Relaxed structures: Fm-3m Li2O(111) on P21 Te2O5(001)

6 cells of Li2O(111) on 2 of Te2O5(001), with [1-21] along [100]; the film is strained by −3.3% and −3.9% in the plane and +1.9% along its normal. The learned potential PET-MAD placed the film on the substrate, for up to three pairs of terminations. DFT then relaxed up to 6 Å on each side of the interface, with the rest of the substrate held and the rest of the film rigid, and the same atoms of each slab alone.

The interface (84 Li, 102 O and 24 Te atoms), relaxed in r2SCAN+rVV10:
210
Lattice="0 5.3706 0 -9.3615 0 0 0 0 56" pbc="T T F"
O -7.599 0.84 6.758
O -2.918 0.84 6.758
Te -9.09 1.297 7.644
Te -4.409 1.297 7.644
O -8.411 2.681 8.871
O -3.73 2.681 8.871
O -8.939 5.297 9.025
O -4.258 5.297 9.025
O -6.363 1.237 9.843
O -1.682 1.237 9.843
O -6.292 3.908 9.88
O -1.611 3.908 9.88
Te -7.532 2.623 10.555
Te -2.852 2.623 10.555
Te -5.209 5.284 10.703
Te -0.529 5.284 10.703
O -8.686 1.296 11.4
O -4.005 1.296 11.4
O -8.628 3.983 11.375
O -3.947 3.983 11.375
O -6.567 2.541 12.215
O -1.886 2.541 12.215
O -6.036 5.239 12.396
O -1.356 5.239 12.396
Te -7.012 1.25 13.576
Te -2.331 1.25 13.576
O -5.369 1.565 14.412
O -0.688 1.565 14.412
O -7.709 2.97 14.51
O -3.029 2.97 14.51
Te -9.352 3.286 15.346
Te -4.672 3.286 15.346
O -8.377 4.667 16.526
O -3.696 4.667 16.526
O -8.923 2.013 16.709
O -4.242 2.013 16.709
O -6.311 0.617 17.547
O -1.63 0.617 17.547
O -6.297 3.296 17.509
O -1.616 3.296 17.509
Te -7.526 4.66 18.178
Te -2.845 4.66 18.178
Te -5.186 1.944 18.371
Te -0.505 1.944 18.371
O -8.651 0.617 19.002
O -3.97 0.617 19.002
O -8.637 3.308 19.04
O -3.957 3.308 19.04
O -6.583 4.591 19.841
O -1.902 4.591 19.841
O -6.036 1.937 20.024
O -1.356 1.937 20.024
Te -7.012 3.318 21.203
Te -2.331 3.318 21.203
O -5.369 3.634 22.04
O -0.688 3.634 22.04
O -7.709 5.039 22.137
O -3.029 5.039 22.137
Te -9.352 5.354 22.973
Te -4.672 5.354 22.973
O -8.417 1.347 24.193
O -3.721 1.341 24.199
O -8.933 4.067 24.338
O -4.259 4.058 24.326
O -6.335 2.635 25.204
O -1.634 2.632 25.235
O -6.357 5.317 25.183
O -1.664 5.317 25.211
Te -7.569 1.315 25.863
Te -2.881 1.323 25.877
Te -5.209 3.973 25.989
Te -0.504 3.982 26.014
O -8.654 2.674 26.68
O -3.99 2.687 26.681
O -8.684 5.354 26.733
O -4.047 5.35 26.69
O -6.592 1.34 27.545
O -2.023 1.244 27.612
O -1.346 3.906 27.713
O -6.087 3.962 27.707
Te -2.336 5.148 28.842
Te -6.641 0.001 28.909
O -5.075 0.468 29.672
O -1.03 0.305 29.962
Li -5.016 0.424 31.678
Li -1.814 0.435 31.791
Li -0.383 3.099 31.832
Li -8.264 0.427 31.865
Li -6.611 3.084 31.866
Li -3.489 3.078 31.856
O -6.636 1.306 32.495
O -3.471 1.305 32.527
O -8.171 4 32.518
O -5.052 3.977 32.515
O -1.935 3.981 32.549
O -0.357 1.331 32.652
Li -8.177 2.215 33.224
Li -5.05 2.163 33.177
Li -1.927 2.19 33.228
Li -6.594 4.908 33.151
Li -3.488 4.903 33.155
Li -0.386 4.879 33.243
Li -6.616 1.307 34.543
Li -3.489 1.303 34.542
Li -8.158 4.007 34.546
Li -5.048 3.991 34.517
Li -1.949 3.992 34.55
Li -0.367 1.318 34.572
O -8.162 2.212 35.244
O -5.054 2.199 35.218
O -6.608 4.893 35.222
O -3.495 4.888 35.231
O -0.37 4.886 35.243
O -1.938 2.205 35.252
Li -8.168 0.414 35.908
Li -5.051 0.408 35.897
Li -1.935 0.41 35.908
Li -6.604 3.101 35.9
Li -3.499 3.096 35.904
Li -0.37 3.103 35.908
Li -8.172 2.207 37.243
Li -5.051 2.207 37.243
Li -1.931 2.207 37.243
Li -6.612 4.893 37.243
Li -3.491 4.893 37.243
Li -0.371 4.893 37.243
O -8.172 0.416 37.919
O -5.051 0.416 37.919
O -1.931 0.416 37.919
O -6.612 3.102 37.919
O -3.491 3.102 37.919
O -0.371 3.102 37.919
Li -6.611 1.31 38.595
Li -3.491 1.31 38.595
Li -0.37 1.31 38.595
Li -8.172 3.995 38.595
Li -5.051 3.995 38.595
Li -1.931 3.995 38.595
Li -8.172 0.417 39.929
Li -5.051 0.417 39.929
Li -1.931 0.417 39.929
Li -6.612 3.103 39.929
Li -3.491 3.103 39.929
Li -0.371 3.103 39.929
O -6.612 1.311 40.605
O -3.491 1.311 40.605
O -0.371 1.311 40.605
O -8.172 3.997 40.605
O -5.051 3.997 40.605
O -1.931 3.997 40.605
Li -8.172 2.205 41.281
Li -5.051 2.205 41.281
Li -1.931 2.205 41.281
Li -6.611 4.89 41.281
Li -3.491 4.89 41.281
Li -0.37 4.89 41.281
Li -6.612 1.312 42.614
Li -3.491 1.312 42.614
Li -0.371 1.312 42.614
Li -8.172 3.998 42.614
Li -5.051 3.998 42.614
Li -1.931 3.998 42.614
O -8.172 2.206 43.29
O -5.051 2.206 43.29
O -1.931 2.206 43.29
O -6.612 4.892 43.29
O -3.491 4.892 43.29
O -0.371 4.892 43.29
Li -8.172 0.415 43.966
Li -5.051 0.415 43.966
Li -1.931 0.415 43.966
Li -6.611 3.1 43.966
Li -3.491 3.1 43.966
Li -0.37 3.1 43.966
Li -8.171 2.21 45.281
Li -5.051 2.21 45.281
Li -1.93 2.21 45.281
Li -6.611 4.896 45.281
Li -3.49 4.896 45.281
Li -0.37 4.896 45.281
O -8.168 0.419 45.941
O -5.048 0.419 45.941
O -1.927 0.419 45.941
O -6.608 3.104 45.941
O -3.487 3.104 45.941
O -0.367 3.104 45.941
Li -6.611 1.314 46.618
Li -3.49 1.314 46.618
Li -0.37 1.314 46.618
Li -8.171 3.999 46.618
Li -5.05 3.999 46.618
Li -1.93 3.999 46.618
Li -8.169 0.422 47.943
Li -5.048 0.422 47.943
Li -1.928 0.422 47.943
Li -6.609 3.107 47.943
Li -3.488 3.107 47.943
Li -0.367 3.107 47.943
O -6.609 1.316 48.618
O -3.488 1.316 48.618
O -0.368 1.316 48.618
O -8.169 4.001 48.618
O -5.048 4.001 48.618
O -1.928 4.001 48.618
Li -8.17 2.212 49.275
Li -5.049 2.212 49.275
Li -1.929 2.212 49.275
Li -6.609 4.898 49.275
Li -3.489 4.898 49.275
Li -0.368 4.898 49.275

The strained slab of Fm-3m Li2O(111) alone (84 Li and 42 O atoms), relaxed in r2SCAN+rVV10:
126
Lattice="0 5.3706 0 -9.3615 0 0 0 0 30.72" pbc="T T F"
Li -8.172 0.416 6.658
Li -5.052 0.416 6.658
Li -1.931 0.416 6.658
Li -6.612 3.101 6.658
Li -3.492 3.101 6.658
Li -0.371 3.101 6.658
O -6.612 1.311 7.313
O -3.492 1.311 7.313
O -0.371 1.311 7.313
O -8.172 3.997 7.313
O -5.052 3.997 7.313
O -1.931 3.997 7.313
Li -8.173 2.206 7.992
Li -5.052 2.206 7.992
Li -1.932 2.206 7.992
Li -6.612 4.891 7.992
Li -3.492 4.891 7.992
Li -0.371 4.891 7.992
Li -6.613 1.315 9.325
Li -3.492 1.315 9.325
Li -0.372 1.315 9.325
Li -8.173 4 9.325
Li -5.052 4 9.325
Li -1.932 4 9.325
O -8.173 2.209 9.999
O -5.053 2.209 9.999
O -1.932 2.209 9.999
O -6.613 4.894 9.999
O -3.492 4.894 9.999
O -0.372 4.894 9.999
Li -8.173 0.418 10.674
Li -5.053 0.418 10.674
Li -1.932 0.418 10.674
Li -6.613 3.103 10.674
Li -3.493 3.103 10.674
Li -0.372 3.103 10.674
Li -8.174 2.212 11.999
Li -5.053 2.212 11.999
Li -1.933 2.212 11.999
Li -6.613 4.898 11.999
Li -3.493 4.898 11.999
Li -0.372 4.898 11.999
O -8.174 0.421 12.674
O -5.053 0.421 12.674
O -1.933 0.421 12.674
O -6.614 3.107 12.674
O -3.493 3.107 12.674
O -0.373 3.107 12.674
Li -6.613 1.315 13.351
Li -3.493 1.315 13.351
Li -0.372 1.315 13.351
Li -8.173 4 13.351
Li -5.053 4 13.351
Li -1.932 4 13.351
Li -8.174 0.422 14.684
Li -5.053 0.422 14.684
Li -1.933 0.422 14.684
Li -6.613 3.107 14.684
Li -3.493 3.107 14.684
Li -0.372 3.107 14.684
O -6.614 1.316 15.36
O -3.493 1.316 15.36
O -0.373 1.316 15.36
O -8.174 4.002 15.36
O -5.053 4.002 15.36
O -1.933 4.002 15.36
Li -8.173 2.21 16.036
Li -5.053 2.21 16.036
Li -1.932 2.21 16.036
Li -6.613 4.895 16.036
Li -3.493 4.895 16.036
Li -0.372 4.895 16.036
Li -6.613 1.317 17.37
Li -3.493 1.317 17.37
Li -0.372 1.317 17.37
Li -8.174 4.003 17.37
Li -5.053 4.003 17.37
Li -1.933 4.003 17.37
O -8.174 2.211 18.045
O -5.053 2.211 18.045
O -1.933 2.211 18.045
O -6.614 4.897 18.045
O -3.493 4.897 18.045
O -0.373 4.897 18.045
Li -8.173 0.42 18.722
Li -5.053 0.42 18.722
Li -1.932 0.42 18.722
Li -6.613 3.105 18.722
Li -3.493 3.105 18.722
Li -0.372 3.105 18.722
Li -8.173 2.215 20.036
Li -5.052 2.215 20.036
Li -1.932 2.215 20.036
Li -6.613 4.901 20.036
Li -3.492 4.901 20.036
Li -0.372 4.901 20.036
O -8.17 0.424 20.696
O -5.049 0.424 20.696
O -1.929 0.424 20.696
O -6.61 3.109 20.696
O -3.489 3.109 20.696
O -0.369 3.109 20.696
Li -6.612 1.319 21.374
Li -3.492 1.319 21.374
Li -0.372 1.319 21.374
Li -8.173 4.004 21.374
Li -5.052 4.004 21.374
Li -1.932 4.004 21.374
Li -8.171 0.427 22.698
Li -5.05 0.427 22.698
Li -1.929 0.427 22.698
Li -6.61 3.112 22.698
Li -3.49 3.112 22.698
Li -0.369 3.112 22.698
O -6.611 1.321 23.373
O -3.49 1.321 23.373
O -0.37 1.321 23.373
O -8.171 4.006 23.373
O -5.05 4.006 23.373
O -1.93 4.006 23.373
Li -8.171 2.217 24.03
Li -5.051 2.217 24.03
Li -1.93 2.217 24.03
Li -6.611 4.903 24.03
Li -3.491 4.903 24.03
Li -0.37 4.903 24.03
